Relaxed structures: P42/mnm IrO2(110) on Fm-3m HfN(100)

1 cell of IrO2(110) on 2 of HfN(100), with [001] along [011]; the film is strained by +1.1% and +1.0% in the plane and −0.2% along its normal. The learned potential PET-MAD placed the film on the substrate, for up to three pairs of terminations. DFT then relaxed up to 6 Å on each side of the interface, with the rest of the substrate held and the rest of the film rigid, and the same atoms of each slab alone.

The interface (12 Hf, 8 Ir, 12 N and 16 O atoms), relaxed in r2SCAN+rVV10:
48
Lattice="3.192 0 0 0 6.3839 0 0 0 38.4" pbc="T T F"
N 0.007 0 6.657
N 0.007 3.192 6.657
Hf 1.601 1.596 6.859
Hf 1.601 4.788 6.859
N 1.6 1.595 8.996
Hf 0.002 3.191 9.018
N 1.6 4.787 8.996
Hf 0.002 6.383 9.018
N 0 0 11.27
Hf 1.596 1.596 11.27
N 0 3.192 11.27
Hf 1.596 4.788 11.27
N 1.595 1.596 13.541
Hf 3.191 3.191 13.517
N 1.595 4.785 13.54
Hf 3.191 6.382 13.522
N 3.191 3.183 15.811
N 3.191 6.383 15.837
Hf 1.595 1.595 15.852
Hf 1.595 4.774 15.879
N 1.594 1.567 17.945
N 1.594 4.77 17.928
Hf 3.19 0.062 18.457
Hf 3.19 3.192 18.632
O 3.19 4.93 19.904
O 1.594 2.899 20.333
Ir 3.19 1.568 20.773
Ir 1.594 4.898 21.139
O 1.594 0.484 21.338
O 3.19 4.833 22.325
O 3.19 1.813 23.043
Ir 1.594 1.759 24.226
Ir 3.19 4.938 24.245
O 1.594 6.165 24.241
O 1.594 3.723 24.261
O 3.19 1.749 25.43
O 3.19 4.935 26.182
O 1.594 0.521 27.398
Ir 3.19 1.744 27.394
O 1.593 2.965 27.397
Ir 1.594 4.935 27.391
O 3.19 4.927 28.58
O 3.189 1.75 29.335
Ir 3.19 4.945 30.493
Ir 1.594 1.754 30.578
O 1.594 3.734 30.614
O 1.594 6.157 30.62
O 3.189 1.756 31.714

The strained slab of P42/mnm IrO2(110) alone (8 Ir and 16 O atoms), relaxed in r2SCAN+rVV10:
24
Lattice="3.192 0 0 0 6.3839 0 0 0 25.6" pbc="T T F"
O 3.185 4.909 6.89
O 1.59 0.5 8.037
O 1.59 2.936 8.039
Ir 1.589 4.91 8.045
Ir 3.186 1.718 8.131
O 3.185 4.906 9.267
O 3.186 1.7 10.034
Ir 1.589 1.707 11.225
O 1.589 3.682 11.211
Ir 3.185 4.899 11.211
O 1.589 6.117 11.217
O 3.186 1.707 12.424
O 3.185 4.894 13.176
O 1.59 0.48 14.392
Ir 3.186 1.703 14.388
O 1.589 2.924 14.391
Ir 1.589 4.894 14.385
O 3.185 4.886 15.574
O 3.184 1.708 16.329
Ir 3.185 4.904 17.487
Ir 1.59 1.712 17.572
O 1.589 3.692 17.608
O 1.589 6.115 17.614
O 3.185 1.715 18.708
